Relaxed surfaces of W5Si6 (I4/mmm)

Miller indices refer to the conventional cell with roughly a = 3.2 Å, c = 30.1 Å. A slab's termination, or an adsorbate's site, needn't be the most stable one. Unless it was free, the lattice is the bulk crystal's, which may come from another functional.

A (001) slab (6 Si and 5 W atoms), relaxed in r2SCAN:
11
Lattice="3.1778 0 0 0 3.1778 0 0 0 28.4213" pbc="T T F"
Si 0 0 7.501
W 1.589 1.589 8.6
W 0 0 10.294
Si 1.589 1.589 11.542
Si 0 0 12.906
W 1.589 1.589 14.211
Si 0 0 15.515
Si 1.589 1.589 16.879
W 0 0 18.127
W 1.589 1.589 19.822
Si 0 0 20.921

A (110) slab (30 Si and 25 W atoms), relaxed in r2SCAN:
55
Lattice="4.4941 0 0 -2.2471 15.0685 0 0 0 23.7283" pbc="T T F"
Si 0 2.774 7.236
Si 2.247 12.295 7.236
Si 2.247 1.341 7.303
Si 2.247 6.808 7.284
Si 0 8.26 7.284
Si 0 13.728 7.303
W 0 0 7.412
W 2.247 4.061 7.503
W 0 5.526 7.5
W 2.247 9.543 7.5
W 0 11.008 7.503
Si 0 1.306 9.546
Si 2.247 13.763 9.546
W 2.247 0 9.601
Si 2.247 2.63 9.588
W 0 3.914 9.646
Si 0 6.879 9.611
Si 2.247 8.19 9.611
W 2.247 11.154 9.646
Si 0 12.439 9.588
W 2.247 5.581 9.671
W 0 9.488 9.671
W 0 0 11.864
Si 2.247 1.293 11.864
Si 0 2.634 11.864
W 2.247 3.881 11.864
W 0 5.59 11.864
Si 2.247 6.856 11.864
Si 0 8.212 11.864
W 2.247 9.478 11.864
W 0 11.187 11.864
Si 2.247 12.435 11.864
Si 0 13.775 11.864
W 2.247 0 14.128
Si 2.247 2.63 14.14
W 0 3.914 14.082
W 2.247 5.581 14.057
Si 0 6.879 14.117
Si 2.247 8.19 14.117
W 0 9.488 14.057
W 2.247 11.154 14.082
Si 0 12.439 14.14
Si 0 1.306 14.182
Si 2.247 13.763 14.182
W 2.247 4.061 16.225
W 0 5.526 16.228
W 2.247 9.543 16.228
W 0 11.008 16.225
W 0 0 16.316
Si 2.247 1.341 16.425
Si 2.247 6.808 16.445
Si 0 8.26 16.445
Si 0 13.728 16.425
Si 0 2.774 16.492
Si 2.247 12.295 16.492

A (112) slab (30 Si and 25 W atoms), relaxed in r2SCAN:
55
Lattice="4.4941 0 0 0 15.2351 0 0 0 25.6479" pbc="T T F"
Si 0 8.761 6.887
W 2.247 9.619 7.661
W 0 11.046 7.948
Si 2.247 12.312 7.869
Si 0 13.698 8.131
W 2.247 14.955 8.451
Si 0 1.022 8.557
Si 2.247 2.417 8.688
W 0 3.625 9.144
Si 0 6.303 9.259
W 2.247 5.04 9.353
Si 2.247 7.701 9.457
W 0 9.01 9.716
W 2.247 10.727 10.041
Si 0 12.022 10.223
Si 2.247 13.323 10.352
W 0 14.598 10.617
Si 2.247 0.657 10.764
Si 0 1.948 11.02
W 2.247 3.196 11.269
W 0 4.834 11.512
Si 2.247 6.112 11.628
Si 0 7.449 11.743
W 2.247 8.692 11.943
W 0 10.383 12.191
Si 2.247 11.637 12.399
Si 0 12.956 12.623
W 2.247 14.241 12.824
Si 0 0.29 13.025
Si 2.247 1.609 13.249
W 0 2.864 13.457
W 2.247 4.555 13.705
Si 0 5.798 13.905
Si 2.247 7.135 14.02
W 0 8.413 14.136
W 2.247 10.051 14.379
Si 0 11.298 14.628
Si 2.247 12.59 14.883
W 0 13.884 15.031
Si 2.247 15.158 15.296
Si 0 1.225 15.425
W 2.247 2.52 15.607
W 0 4.237 15.932
Si 2.247 5.546 16.191
W 2.247 8.206 16.295
Si 0 6.943 16.389
W 0 9.621 16.503
Si 2.247 10.829 16.96
Si 0 12.225 17.09
W 2.247 13.527 17.197
Si 0 14.784 17.517
W 0 2.201 17.7
Si 2.247 0.935 17.778
W 2.247 3.628 17.987
Si 0 4.486 18.761

A (105) slab (24 Si and 20 W atoms), relaxed in r2SCAN:
44
Lattice="3.1778 0 0 -1.5889 17.0345 0 0 0 25.6655" pbc="T T F"
Si 1.589 7.296 7.457
Si 1.589 0.901 7.741
Si 0 11.52 7.923
W 0 5.384 8.278
W 1.589 16.031 8.499
W 1.589 9.65 8.656
W 1.589 3.282 8.844
W 0 13.911 9.047
Si 0 7.766 9.351
Si 0 1.415 9.618
Si 1.589 12.046 9.801
Si 1.589 5.827 10.188
Si 0 16.459 10.409
Si 0 10.08 10.59
W 0 3.92 10.999
W 1.589 14.548 11.206
W 1.589 8.154 11.436
W 1.589 1.724 11.66
W 0 12.356 11.855
Si 0 6.243 12.226
Si 1.589 16.896 12.458
Si 1.589 10.496 12.654
Si 1.589 4.306 13.012
Si 0 14.94 13.208
Si 0 8.559 13.439
W 0 2.446 13.811
W 1.589 13.078 14.006
W 1.589 6.648 14.23
W 1.589 0.254 14.459
W 0 10.882 14.667
Si 0 4.722 15.076
Si 1.589 15.378 15.257
Si 1.589 8.975 15.477
Si 1.589 2.756 15.865
Si 0 13.387 16.048
Si 0 7.036 16.314
W 0 0.891 16.619
W 1.589 11.52 16.822
W 1.589 5.152 17.01
W 0 15.805 17.167
W 0 9.418 17.387
Si 0 3.282 17.743
Si 1.589 13.901 17.924
Si 1.589 7.506 18.208
